Relaxed structures: P4/mmm TiAl(001) on I41/amd HfSiO4(100)

5 cells of TiAl(001) on 1 of HfSiO4(100), with [2-10] along [001]; the film is strained by +4.5% and −5.0% in the plane and +0.3% along its normal. The learned potential PET-MAD placed the film on the substrate, for up to three pairs of terminations. DFT then relaxed up to 6 Å on each side of the interface, with the rest of the substrate held and the rest of the film rigid, and the same atoms of each slab alone.

The strained slab of P4/mmm TiAl(001) alone (15 Al and 15 Ti atoms), relaxed in r2SCAN+rVV10:
30
Lattice="5.9625 0 0 0 6.557 0 0 0 23.04" pbc="T T F"
Ti 4.028 0.988 6.488
Ti 0.45 2.299 6.488
Ti 2.835 3.61 6.488
Ti 5.22 4.922 6.488
Ti 1.643 6.233 6.488
Al 5.816 0.333 8.44
Al 2.239 1.644 8.44
Al 4.624 2.955 8.44
Al 1.046 4.267 8.44
Al 3.432 5.578 8.44
Ti 4.028 0.988 10.489
Ti 0.45 2.3 10.489
Ti 2.835 3.611 10.489
Ti 5.22 4.923 10.489
Ti 1.643 6.234 10.489
Al 5.817 0.333 12.511
Al 2.239 1.645 12.511
Al 4.624 2.956 12.511
Al 1.047 4.268 12.511
Al 3.432 5.579 12.511
Ti 4.029 0.988 14.557
Ti 0.452 2.299 14.557
Ti 2.837 3.61 14.557
Ti 5.222 4.922 14.557
Ti 1.644 6.233 14.557
Al 5.817 0.332 16.507
Al 2.24 1.643 16.507
Al 4.625 2.954 16.507
Al 1.047 4.266 16.507
Al 3.432 5.577 16.507

The interface (15 Al, 12 Hf, 48 O, 12 Si and 15 Ti atoms), relaxed in r2SCAN+rVV10:
102
Lattice="5.9625 0 0 0 6.557 0 0 0 44.8" pbc="T T F"
O 5.711 0.001 7.093
O 4.722 3.277 7.093
O 3.362 1.182 8.146
O 1.109 2.094 8.144
Si 5.926 3.277 8.149
O 1.108 4.462 8.143
O 3.361 5.371 8.144
Si 4.507 6.555 8.15
Hf 3.05 3.277 8.326
Hf 1.419 6.556 8.326
O 4.947 3.279 9.498
O 5.487 6.555 9.498
O 2.587 3.279 10.345
O 1.883 6.555 10.346
Hf 5.941 0 11.55
Hf 4.493 3.279 11.55
O 4.043 1.214 11.561
O 0.427 2.063 11.562
Si 1.5 3.277 11.558
O 0.428 4.492 11.562
O 4.044 5.342 11.561
Si 2.972 6.556 11.558
O 1.904 0 12.773
O 2.567 3.279 12.773
O 5.549 0 13.625
O 4.886 3.279 13.625
Hf 1.491 0 14.838
Si 4.472 0 14.838
O 3.395 1.213 14.838
O 1.077 2.065 14.838
Si 0 3.279 14.838
Hf 2.981 3.279 14.838
O 1.077 4.492 14.838
O 3.395 5.344 14.838
O 5.549 0 16.052
O 4.886 3.279 16.052
O 1.904 0 16.904
O 2.567 3.279 16.904
Hf 0 0 18.117
Si 2.981 0 18.117
O 4.058 1.213 18.117
O 0.414 2.065 18.117
Si 1.491 3.279 18.117
Hf 4.472 3.279 18.117
O 0.414 4.492 18.117
O 4.058 5.344 18.117
O 1.904 0 19.33
O 2.567 3.279 19.33
O 5.549 0 20.182
O 4.886 3.279 20.182
Hf 1.49 0.007 21.397
Si 4.471 0.001 21.395
O 3.393 1.208 21.376
O 1.078 2.071 21.376
Si 0 3.278 21.395
Hf 2.982 3.272 21.397
O 1.07 4.496 21.411
O 3.401 5.34 21.41
O 5.545 0.04 22.61
O 4.888 3.24 22.611
O 1.886 0.078 23.465
O 2.586 3.203 23.466
O 0.434 4.486 24.508
O 4.035 5.354 24.508
Si 1.513 3.288 24.675
Hf 4.494 3.309 24.676
Hf 5.939 6.531 24.675
Si 2.958 6.553 24.675
O 4.045 1.209 24.775
O 0.426 2.074 24.771
O 2.63 3.404 25.865
O 1.839 6.443 25.864
Al 2.812 3.56 27.712
Al 5.21 4.938 27.651
Al 1.643 6.307 27.711
Al 4.117 0.963 27.88
Al 0.333 2.354 27.874
Ti 2.225 1.657 29.619
Ti 1.034 4.306 29.645
Ti 3.419 5.564 29.642
Ti 5.835 0.339 29.778
Ti 4.581 2.976 29.778
Al 4.004 1.008 31.777
Al 0.448 2.307 31.777
Al 2.802 3.636 31.776
Al 5.207 4.936 31.77
Al 1.651 6.235 31.776
Ti 5.804 0.346 33.809
Ti 2.226 1.657 33.809
Ti 4.611 2.968 33.809
Ti 1.034 4.28 33.809
Ti 3.419 5.591 33.809
Al 4.014 1.003 35.833
Al 0.437 2.315 35.833
Al 2.822 3.626 35.833
Al 5.207 4.938 35.833
Al 1.629 6.249 35.833
Ti 5.8 0.343 37.77
Ti 2.223 1.655 37.77
Ti 4.607 2.966 37.77
Ti 1.03 4.277 37.77
Ti 3.415 5.589 37.77

The strained slab of P4/mmm TiAl(001) alone (15 Al and 15 Ti atoms), relaxed in r2SCAN+rVV10:
30
Lattice="5.9625 0 0 0 6.557 0 0 0 23.04" pbc="T T F"
Al 4.008 1.003 6.529
Al 0.431 2.314 6.529
Al 2.816 3.626 6.529
Al 5.201 4.937 6.529
Al 1.623 6.248 6.529
Ti 5.797 0.347 8.456
Ti 2.219 1.659 8.455
Ti 4.604 2.97 8.456
Ti 1.027 4.282 8.456
Ti 3.412 5.593 8.456
Al 4.008 1.003 10.522
Al 0.431 2.315 10.522
Al 2.816 3.626 10.522
Al 5.2 4.938 10.522
Al 1.623 6.249 10.522
Ti 5.797 0.347 12.547
Ti 2.219 1.659 12.547
Ti 4.604 2.97 12.547
Ti 1.027 4.282 12.547
Ti 3.412 5.593 12.547
Al 4.008 1.005 14.57
Al 0.43 2.317 14.57
Al 2.815 3.628 14.57
Al 5.2 4.939 14.57
Al 1.623 6.251 14.57
Ti 5.793 0.345 16.507
Ti 2.216 1.656 16.507
Ti 4.601 2.968 16.507
Ti 1.023 4.279 16.507
Ti 3.408 5.591 16.507
